Relaxed surfaces of Ca7TeTa16O48 (I-42m)

Miller indices refer to the conventional cell with roughly a = 10.9 Å, c = 15.5 Å. A slab's termination, or an adsorbate's site, needn't be the most stable one. Unless it was free, the lattice is the bulk crystal's, which may come from another functional.

A (001) slab (14 Ca, 96 O, 32 Ta and 2 Te atoms), relaxed in r2SCAN with the first 60 atoms held:
144
Lattice="10.975 0 0 0 10.975 0 0 0 30.5723" pbc="T T F"
O 1.409 1.409 12.923
O 9.566 9.566 12.923
O 9.377 1.598 13.01
O 7.11 3.865 13.003
O 3.865 7.11 13.003
O 1.598 9.377 13.01
O 4.25 4.25 13.139
O 6.725 6.725 13.139
Ta 8.248 0.01 13.301
Ta 10.965 2.727 13.301
Ta 0.01 8.248 13.301
Ta 2.727 10.965 13.301
Ta 5.533 2.73 13.357
Ta 8.245 5.442 13.357
Ta 2.73 5.533 13.357
Ta 5.442 8.245 13.357
O 4.018 1.471 13.555
O 1.471 4.018 13.555
O 9.504 6.957 13.555
O 6.957 9.504 13.555
O 6.725 1.207 13.731
O 9.768 4.25 13.731
O 1.207 6.725 13.731
O 4.25 9.768 13.731
Te 0 0 15.286
O 2.234 0 15.286
Ca 5.487 0 15.286
O 8.741 0 15.286
O 0 2.234 15.286
O 5.487 3.161 15.286
Ca 0 5.487 15.286
O 3.161 5.487 15.286
Ca 5.487 5.487 15.286
O 7.814 5.487 15.286
O 5.487 7.814 15.286
O 0 8.741 15.286
O 4.25 1.207 16.841
O 1.207 4.25 16.841
O 9.768 6.725 16.841
O 6.725 9.768 16.841
O 6.957 1.471 17.018
O 9.504 4.018 17.018
O 1.471 6.957 17.018
O 4.018 9.504 17.018
Ta 5.442 2.73 17.215
Ta 2.73 5.442 17.215
Ta 8.245 5.533 17.215
Ta 5.533 8.245 17.215
Ta 2.727 0.01 17.271
Ta 0.01 2.727 17.271
Ta 10.965 8.248 17.271
Ta 8.248 10.965 17.271
O 6.725 4.25 17.433
O 4.25 6.725 17.433
O 9.566 1.409 17.649
O 1.598 1.598 17.563
O 3.865 3.865 17.57
O 7.11 7.11 17.57
O 9.377 9.377 17.563
O 1.409 9.566 17.649
Ca 0 0 7.006
O 2.208 0.034 7.47
O 0.05 2.25 7.478
O 10.925 8.725 7.478
O 8.767 10.941 7.47
Ca 0 5.487 7.816
O 1.413 4.236 8.908
O 9.562 6.739 8.908
O 4.287 1.332 8.975
O 6.688 9.643 8.975
O 9.577 4.115 9.077
O 1.398 6.86 9.077
Ta 2.757 0.073 9.168
Ta 8.218 10.902 9.168
O 7.032 1.534 9.288
Ta 0.048 2.61 9.251
O 6.835 4.158 9.343
O 4.14 6.817 9.343
Ta 10.927 8.365 9.251
O 3.943 9.441 9.288
Ta 5.5 2.657 9.549
O 4.037 4.008 9.489
O 6.938 6.967 9.489
Ta 5.475 8.318 9.549
Ta 2.761 5.475 9.567
Ta 8.214 5.5 9.567
O 9.705 1.272 9.679
O 1.27 9.703 9.679
O 1.639 1.605 9.77
O 9.336 9.37 9.77
Ca 8.428 2.476 11.163
Ca 2.547 8.499 11.163
O 7.886 0.045 11.422
O 5.385 2.434 11.37
O 10.896 3.099 11.401
O 2.431 5.418 11.366
O 8.544 5.557 11.366
O 0.079 7.876 11.401
O 5.59 8.541 11.37
O 3.089 10.93 11.422
Ca 2.721 2.641 11.54
Ca 8.254 8.334 11.54
Ca 8.101 2.885 18.885
Ca 2.874 8.09 18.885
O 5.536 2.354 19.185
O 0.085 3.094 19.245
O 2.393 5.511 19.188
O 8.582 5.464 19.188
O 10.89 7.881 19.245
O 5.439 8.621 19.185
O 3.099 0.108 19.254
Ca 2.737 2.89 19.325
Ca 8.238 8.085 19.325
O 7.876 10.867 19.254
O 7.097 3.876 20.703
O 4.137 4.109 20.678
O 6.838 6.866 20.678
O 3.878 7.099 20.703
Ta 8.25 0.02 21.045
O 9.531 1.465 20.974
O 1.444 9.51 20.974
Ta 2.725 10.955 21.045
Ta 0 2.836 21.065
Ta 5.5 2.862 21.125
Ta 0 8.139 21.065
Ta 5.475 8.113 21.125
Ta 8.239 5.427 21.188
Ta 2.736 5.548 21.188
O 1.364 1.351 21.316
O 9.611 9.624 21.316
O 1.515 4.015 21.368
O 9.46 6.96 21.368
O 4.143 1.384 21.558
O 9.694 4.144 21.604
O 1.281 6.831 21.604
O 6.832 9.591 21.558
O 6.916 1.287 21.726
O 4.059 9.688 21.726
Ca 5.487 0 22.753
O 5.51 3.624 22.927
O 3.642 5.487 22.889
O 7.333 5.488 22.889
O 5.465 7.351 22.927
Te 5.487 5.487 23.588

A (001) slab (14 Ca, 96 O, 32 Ta and 2 Te atoms), relaxed in r2SCAN with the first 56 atoms held:
144
Lattice="10.975 0 0 0 10.975 0 0 0 29.017" pbc="T T F"
O 1.238 1.238 11.584
O 9.737 9.737 11.584
Ta 5.497 2.761 11.746
Ta 2.761 5.497 11.746
Ta 8.214 5.478 11.746
Ta 5.478 8.214 11.746
Ta 8.217 0.045 11.802
Ta 10.93 2.758 11.802
Ta 0.045 8.217 11.802
Ta 2.758 10.93 11.802
O 4.016 1.469 11.999
O 1.469 4.016 11.999
O 9.506 6.959 11.999
O 6.959 9.506 11.999
O 6.694 1.238 12.176
O 9.737 4.281 12.176
O 1.238 6.694 12.176
O 4.281 9.737 12.176
Ca 0 0 13.731
O 2.327 0 13.731
Ca 5.487 0 13.731
O 8.648 0 13.731
O 0 2.327 13.731
O 5.487 3.254 13.731
Ca 0 5.487 13.731
O 3.254 5.487 13.731
Te 5.487 5.487 13.731
O 7.721 5.487 13.731
O 5.487 7.721 13.731
O 0 8.648 13.731
O 4.281 1.238 15.286
O 1.238 4.281 15.286
O 9.737 6.694 15.286
O 6.694 9.737 15.286
O 6.959 1.469 15.463
O 9.506 4.016 15.463
O 1.469 6.959 15.463
O 4.016 9.506 15.463
Ta 2.758 0.045 15.66
Ta 0.045 2.758 15.66
Ta 5.478 2.761 15.716
Ta 2.761 5.478 15.716
Ta 8.214 5.497 15.716
Ta 5.497 8.214 15.716
Ta 10.93 8.217 15.66
Ta 8.217 10.93 15.66
O 9.737 1.238 15.878
O 1.238 9.737 15.878
O 1.623 1.623 16.014
O 3.889 3.889 16.007
O 7.086 7.086 16.007
O 9.352 9.352 16.014
O 6.896 4.079 16.094
O 4.079 6.896 16.094
Ca 8.302 2.673 17.406
Ca 2.673 8.302 17.406
O 4.188 1.31 7.319
O 1.31 4.188 7.319
O 9.665 6.787 7.319
O 6.787 9.665 7.319
O 6.991 1.487 7.622
O 9.488 3.984 7.622
O 1.487 6.991 7.622
O 3.984 9.488 7.622
O 9.649 1.326 7.837
O 1.495 1.495 7.798
O 6.814 4.161 7.802
O 4.161 6.814 7.802
O 9.48 9.48 7.798
O 1.326 9.649 7.837
Ta 2.799 0.044 7.911
Ta 5.449 2.681 7.926
Ta 0.044 2.799 7.911
O 3.978 3.978 7.944
Ta 2.681 5.449 7.926
Ta 8.294 5.526 7.926
O 6.997 6.997 7.944
Ta 10.931 8.176 7.911
Ta 5.526 8.294 7.926
Ta 8.176 10.931 7.911
Ca 8.225 2.75 9.531
Ca 2.75 8.225 9.531
O 3.061 0.153 9.727
O 5.47 2.332 9.722
O 0.153 3.061 9.727
O 2.332 5.47 9.722
O 8.643 5.505 9.722
O 10.822 7.914 9.727
O 5.505 8.643 9.722
O 7.914 10.822 9.727
Ca 2.66 2.66 10.137
Ca 8.315 8.315 10.137
O 7.095 3.88 11.24
O 3.88 7.095 11.24
O 9.354 1.621 11.283
O 4.073 4.073 11.253
O 6.902 6.902 11.253
O 1.621 9.354 11.283
O 7.866 0.06 17.54
O 5.387 2.365 17.547
O 10.915 3.109 17.54
O 2.365 5.387 17.547
O 8.61 5.588 17.547
O 0.06 7.866 17.54
O 5.588 8.61 17.547
O 3.109 10.915 17.54
Ca 2.855 2.855 17.793
Ca 8.12 8.12 17.793
O 1.47 1.47 19.022
O 9.505 9.505 19.022
O 9.454 1.521 19.05
O 7.075 3.9 19.106
O 3.9 7.075 19.106
O 1.521 9.454 19.05
O 4.146 4.146 19.231
O 6.829 6.829 19.231
Ta 8.3 0.002 19.516
Ta 10.973 2.675 19.516
Ta 0.002 8.3 19.516
Ta 2.675 10.973 19.516
Ta 5.543 2.823 19.693
Ta 8.152 5.432 19.693
Ta 2.823 5.543 19.693
Ta 5.432 8.152 19.693
O 6.84 1.275 19.938
O 4.1 1.368 19.872
O 1.368 4.1 19.872
O 9.7 4.135 19.938
O 1.275 6.84 19.938
O 9.607 6.875 19.872
O 6.875 9.607 19.872
O 4.135 9.7 19.938
Ca 5.487 0 21.126
Ca 0 5.487 21.126
O 1.851 0.001 21.28
O 0.001 1.851 21.28
O 10.974 9.124 21.28
O 9.124 10.974 21.28
O 5.542 3.262 21.449
O 7.713 5.433 21.449
O 3.262 5.542 21.449
O 5.433 7.713 21.449
Ca 5.487 5.487 21.933
Te 0 0 21.963

A (001) slab (14 Ca, 96 O, 32 Ta and 2 Te atoms), relaxed in r2SCAN with the first 56 atoms held:
144
Lattice="10.975 0 0 0 10.975 0 0 0 29.017" pbc="T T F"
O 1.238 1.238 11.584
O 9.737 9.737 11.584
Ta 5.497 2.761 11.746
Ta 2.761 5.497 11.746
Ta 8.214 5.478 11.746
Ta 5.478 8.214 11.746
Ta 8.217 0.045 11.802
Ta 10.93 2.758 11.802
Ta 0.045 8.217 11.802
Ta 2.758 10.93 11.802
O 4.016 1.469 11.999
O 1.469 4.016 11.999
O 9.506 6.959 11.999
O 6.959 9.506 11.999
O 6.694 1.238 12.176
O 9.737 4.281 12.176
O 1.238 6.694 12.176
O 4.281 9.737 12.176
Ca 0 0 13.731
O 2.327 0 13.731
Ca 5.487 0 13.731
O 8.648 0 13.731
O 0 2.327 13.731
O 5.487 3.254 13.731
Ca 0 5.487 13.731
O 3.254 5.487 13.731
Te 5.487 5.487 13.731
O 7.721 5.487 13.731
O 5.487 7.721 13.731
O 0 8.648 13.731
O 4.281 1.238 15.286
O 1.238 4.281 15.286
O 9.737 6.694 15.286
O 6.694 9.737 15.286
O 6.959 1.469 15.463
O 9.506 4.016 15.463
O 1.469 6.959 15.463
O 4.016 9.506 15.463
Ta 2.758 0.045 15.66
Ta 0.045 2.758 15.66
Ta 5.478 2.761 15.716
Ta 2.761 5.478 15.716
Ta 8.214 5.497 15.716
Ta 5.497 8.214 15.716
Ta 10.93 8.217 15.66
Ta 8.217 10.93 15.66
O 9.737 1.238 15.878
O 1.238 9.737 15.878
O 1.623 1.623 16.014
O 3.889 3.889 16.007
O 7.086 7.086 16.007
O 9.352 9.352 16.014
O 6.896 4.079 16.094
O 4.079 6.896 16.094
Ca 8.302 2.673 17.406
Ca 2.673 8.302 17.406
O 4.173 1.327 7.334
O 1.327 4.173 7.334
O 9.648 6.802 7.334
O 6.802 9.648 7.334
O 1.436 1.436 7.638
O 6.98 1.462 7.599
O 9.513 3.995 7.599
O 1.462 6.98 7.599
O 3.995 9.513 7.599
O 9.539 9.539 7.638
O 6.847 4.128 7.838
O 4.128 6.847 7.838
Ta 2.79 0.053 7.909
O 9.621 1.354 7.908
Ta 5.45 2.679 7.928
Ta 0.053 2.79 7.909
O 4.022 4.022 7.874
Ta 2.679 5.45 7.928
Ta 8.296 5.525 7.928
O 6.953 6.953 7.874
Ta 10.922 8.185 7.909
Ta 5.525 8.296 7.928
O 1.354 9.621 7.908
Ta 8.185 10.922 7.909
Ca 8.226 2.749 9.484
Ca 2.749 8.226 9.484
O 3.035 0.214 9.724
O 5.444 2.332 9.724
O 0.214 3.035 9.724
O 2.332 5.444 9.724
O 8.643 5.531 9.724
O 10.761 7.94 9.724
O 5.531 8.643 9.724
O 7.94 10.761 9.724
Ca 2.667 2.667 10.184
Ca 8.308 8.308 10.184
O 7.098 3.877 11.238
O 3.877 7.098 11.238
O 9.352 1.623 11.278
O 4.081 4.081 11.26
O 6.894 6.894 11.26
O 1.623 9.352 11.278
O 7.866 0.059 17.539
O 5.387 2.364 17.547
O 10.916 3.109 17.539
O 2.364 5.387 17.547
O 8.611 5.588 17.547
O 0.059 7.866 17.539
O 5.588 8.611 17.547
O 3.109 10.916 17.539
Ca 2.855 2.855 17.792
Ca 8.12 8.12 17.792
O 1.47 1.47 19.022
O 9.454 1.521 19.05
O 1.521 9.454 19.05
O 9.505 9.505 19.022
O 7.075 3.9 19.105
O 3.9 7.075 19.105
O 4.145 4.145 19.231
O 6.83 6.83 19.231
Ta 8.3 0.002 19.516
Ta 10.973 2.675 19.516
Ta 0.002 8.3 19.516
Ta 2.675 10.973 19.516
Ta 5.543 2.823 19.692
Ta 8.152 5.432 19.692
Ta 2.823 5.543 19.692
Ta 5.432 8.152 19.692
O 6.841 1.275 19.938
O 4.1 1.368 19.872
O 1.368 4.1 19.872
O 9.7 4.134 19.938
O 1.275 6.841 19.938
O 9.607 6.875 19.872
O 6.875 9.607 19.872
O 4.134 9.7 19.938
Ca 5.487 0 21.125
Ca 0 5.487 21.125
O 1.851 0.001 21.28
O 0.001 1.851 21.28
O 10.974 9.124 21.28
O 9.124 10.974 21.28
O 5.542 3.263 21.449
O 7.712 5.433 21.449
O 3.263 5.542 21.449
O 5.433 7.712 21.449
Ca 5.487 5.487 21.934
Te 0 0 21.963

A (110) slab (14 Ca, 96 O, 32 Ta and 2 Te atoms), relaxed in r2SCAN with the first 60 atoms held:
144
Lattice="10.9861 0 0 0.0222 10.9861 0 0 0 28.9614" pbc="T T F"
O 9.753 6.722 11.438
O 9.397 9.378 11.43
O 6.742 9.739 11.438
O 9.361 3.83 11.539
O 3.849 9.354 11.539
O 4.352 1.161 11.56
O 1.17 4.35 11.56
O 1.672 1.669 11.699
Ta 5.493 2.773 11.709
Ta 2.784 5.488 11.709
Ta 2.772 0.033 11.77
Ta 0.038 2.772 11.77
Ta 8.27 5.453 11.773
Ta 10.96 8.224 11.756
Ta 5.469 8.259 11.773
Ta 8.246 10.944 11.756
O 7.018 1.524 11.89
O 1.539 7.015 11.89
O 7.024 7.01 11.94
O 6.666 4.328 12.046
O 4.342 6.658 12.046
O 9.87 1.118 12.111
O 1.138 9.868 12.111
Te 0 0 13.691
O 3.208 0.008 13.691
Ca 5.573 0.222 13.691
O 5.221 2.737 13.691
O 0.015 3.208 13.691
O 2.748 5.215 13.691
Ca 5.504 5.493 13.691
O 8.742 5.482 13.691
Ca 0.233 5.572 13.691
O 10.743 7.907 13.691
O 5.499 8.731 13.691
O 7.929 10.727 13.691
O 9.87 1.118 15.27
O 6.666 4.328 15.336
O 4.342 6.658 15.336
O 1.138 9.868 15.27
O 7.024 7.01 15.441
O 7.018 1.524 15.492
O 1.539 7.015 15.492
Ta 2.772 0.033 15.612
Ta 0.038 2.772 15.612
Ta 8.27 5.453 15.609
Ta 10.96 8.224 15.626
Ta 5.469 8.259 15.609
Ta 8.246 10.944 15.626
O 1.672 1.669 15.683
Ta 5.493 2.773 15.673
Ta 2.784 5.488 15.673
O 4.352 1.161 15.822
O 9.361 3.83 15.843
O 1.17 4.35 15.822
O 3.849 9.354 15.843
O 9.753 6.722 15.943
O 6.742 9.739 15.943
O 3.888 3.88 15.986
O 9.397 9.378 15.951
Ca 8.105 8.089 17.47
O 6.793 1.263 7.387
O 1.277 6.79 7.387
O 6.861 6.848 7.376
O 1.374 1.371 7.467
O 9.522 1.492 7.505
O 6.98 4.031 7.474
O 4.045 6.972 7.474
O 1.511 9.519 7.505
O 9.69 4.218 7.57
O 4.238 9.681 7.57
O 9.694 9.674 7.602
O 4.163 4.155 7.72
Ta 8.254 0.039 7.907
Ta 5.573 2.747 7.883
Ta 10.977 2.736 7.861
Ta 8.219 5.507 7.87
Ta 2.758 5.567 7.883
Ta 5.523 8.208 7.87
Ta 0.056 8.254 7.907
Ta 2.758 10.972 7.861
O 4.038 1.487 7.96
O 1.495 4.035 7.96
O 9.503 7.013 8.033
O 7.032 9.489 8.033
O 8.334 0.405 9.716
O 10.858 2.547 9.688
Ca 2.692 2.687 9.689
O 5.947 2.777 9.685
O 7.982 5.382 9.694
O 2.789 5.941 9.685
O 5.399 7.972 9.694
O 0.422 8.334 9.716
O 2.569 10.853 9.688
Ca 8.314 2.775 9.8
Ca 2.792 8.308 9.8
Ca 8.146 8.13 9.95
O 3.932 3.924 11.204
O 8.361 0.452 17.476
O 10.918 2.511 17.498
O 5.999 2.902 17.526
O 7.981 5.413 17.476
O 2.914 5.993 17.526
O 5.429 7.97 17.476
O 0.469 8.36 17.476
O 2.533 10.913 17.498
Ca 8.344 2.775 17.592
Ca 2.791 8.339 17.592
Ca 2.431 2.426 17.759
O 3.866 3.859 18.887
O 4.243 1.191 19.21
O 1.199 4.24 19.21
O 9.845 6.617 19.157
O 9.421 9.402 19.179
O 6.636 9.831 19.157
O 9.284 3.83 19.323
O 3.848 9.277 19.323
Ta 5.37 2.657 19.376
Ta 2.668 5.365 19.376
O 7.185 7.17 19.454
Ta 10.951 8.16 19.5
Ta 8.182 10.935 19.5
Ta 8.239 5.517 19.63
Ta 5.534 8.228 19.63
O 1.53 1.526 19.678
O 6.944 1.557 19.688
O 1.572 6.941 19.688
Ta 10.885 2.69 19.769
Ta 2.712 10.879 19.769
O 9.804 1.093 19.904
O 6.437 4.548 19.862
O 4.561 6.427 19.862
O 1.113 9.801 19.904
O 5.012 3.13 21.274
O 3.14 5.006 21.274
Te 5.095 5.085 21.301
O 10.666 8.094 21.346
O 8.115 10.649 21.346
O 10.98 3.341 21.444
O 8.676 5.577 21.382
Ca 10.871 5.648 21.404
O 5.594 8.665 21.382
Ca 5.67 10.859 21.404
O 3.363 10.973 21.444
Ca 10.394 10.373 21.487

A (112) slab (14 Ca, 96 O, 32 Ta and 2 Te atoms), relaxed in r2SCAN with the first 56 atoms held:
144
Lattice="10.9861 0 0 0 15.521 0 0 0 25.7187" pbc="T T F"
O 2.734 0 11.208
O 3.057 7.76 11.227
Ta 8.198 1.918 11.446
O 8.466 3.879 11.435
Ta 2.74 5.825 11.444
Ta 2.74 9.695 11.444
O 8.466 11.642 11.435
Ta 8.198 13.603 11.446
O 7.726 0 11.475
Ca 10.964 0 11.486
Ta 2.698 1.982 11.481
Ta 8.192 5.839 11.519
O 7.756 7.76 11.494
Te 10.964 7.76 11.486
Ta 8.192 9.682 11.519
Ta 2.698 13.539 11.481
Ca 5.249 0 11.566
Ca 5.391 7.76 11.708
O 2.599 3.902 11.911
O 2.599 11.619 11.911
O 6.612 5.63 12.647
O 1.094 6.181 12.604
O 1.094 9.34 12.604
O 6.612 9.891 12.647
O 1.14 1.645 12.651
O 6.715 2.253 12.716
O 6.715 13.268 12.716
O 1.14 13.876 12.651
O 3.943 1.801 13.008
O 9.444 1.751 13.003
O 3.946 5.96 13.011
O 3.946 9.561 13.011
O 3.943 13.72 13.008
O 9.444 13.77 13.003
O 9.292 5.769 13.155
O 9.292 9.752 13.155
O 5.725 0 13.9
O 0.024 3.879 13.984
O 0.024 11.642 13.984
Ca 8.363 3.78 14.082
Ca 8.363 11.741 14.082
Ta 5.508 1.935 14.217
Ca 2.719 3.88 14.233
O 5.743 7.76 14.223
Ca 2.719 11.641 14.233
Ta 5.508 13.586 14.217
Ta 0.012 1.918 14.252
Ta 5.471 5.778 14.259
Ta 10.926 5.839 14.258
Ta 5.471 9.743 14.259
Ta 10.926 9.682 14.258
Ta 0.012 13.603 14.252
O 5.041 3.858 14.358
O 5.041 11.663 14.358
O 10.969 0 14.724
O 10.949 7.76 14.694
O 4.01 2.182 7.718
O 9.547 2.178 7.696
O 4.126 5.625 7.69
O 4.126 9.896 7.69
O 4.01 13.339 7.718
O 9.547 13.343 7.696
O 9.475 5.608 7.782
O 9.475 9.913 7.782
O 0.325 7.76 8.252
O 0.431 3.934 8.423
Ca 2.727 3.946 8.364
O 0.431 11.587 8.423
Ca 2.727 11.574 8.364
O 5.975 3.856 8.471
O 5.975 11.665 8.471
O 0.33 0 8.612
Ca 8.228 3.865 8.601
Ca 8.228 11.656 8.601
O 5.627 0 8.805
Ta 10.934 1.934 8.785
Ta 5.387 1.961 8.845
Ta 10.928 5.902 8.763
Ta 10.928 9.619 8.763
Ta 5.387 13.56 8.845
Ta 10.934 13.587 8.785
Ta 5.437 5.791 8.905
Ta 5.437 9.73 8.905
O 5.612 7.76 9.023
O 7.297 2.032 9.775
O 1.788 2.198 9.815
O 1.815 5.639 9.788
O 7.321 5.683 9.802
O 7.321 9.838 9.802
O 1.815 9.882 9.788
O 1.788 13.323 9.815
O 7.297 13.489 9.775
O 9.971 1.761 10.377
O 9.981 6.047 10.42
O 9.981 9.474 10.42
O 9.971 13.76 10.377
O 4.483 2.046 10.465
O 4.474 5.537 10.458
O 4.474 9.984 10.458
O 4.483 13.475 10.465
O 1.757 5.74 15.184
O 1.757 9.781 15.184
O 1.681 2.196 15.292
O 7.226 2.151 15.324
O 7.218 5.456 15.284
O 7.218 10.065 15.284
O 1.681 13.325 15.292
O 7.226 13.37 15.324
O 9.904 2.197 15.832
O 9.904 13.324 15.832
O 9.973 5.624 15.893
O 4.537 6.009 15.903
O 4.537 9.512 15.903
O 9.973 9.897 15.893
O 4.641 1.725 15.967
O 4.641 13.796 15.967
O 2.646 0 16.484
Ta 2.798 1.941 16.782
Ta 2.637 5.834 16.834
Ta 2.637 9.687 16.834
Ta 2.798 13.58 16.782
Ta 8.247 1.901 16.853
O 3.042 3.936 16.899
Ta 8.117 5.708 16.893
Ta 8.117 9.812 16.893
O 3.042 11.585 16.899
Ta 8.247 13.62 16.853
O 8.619 7.76 16.975
O 9.022 0 17.111
Ca 10.881 7.76 17.079
O 3.16 7.76 17.247
Ca 5.442 7.76 17.185
O 8.356 3.783 17.314
O 8.356 11.738 17.314
Ca 0.399 0 17.408
Te 6.002 0 17.668
O 1.192 6.048 17.872
O 1.192 9.473 17.872
O 6.755 6.079 17.983
O 6.755 9.442 17.983
O 1.688 1.72 18.183
O 1.688 13.801 18.183
O 7.088 1.507 18.37
O 7.088 14.014 18.37
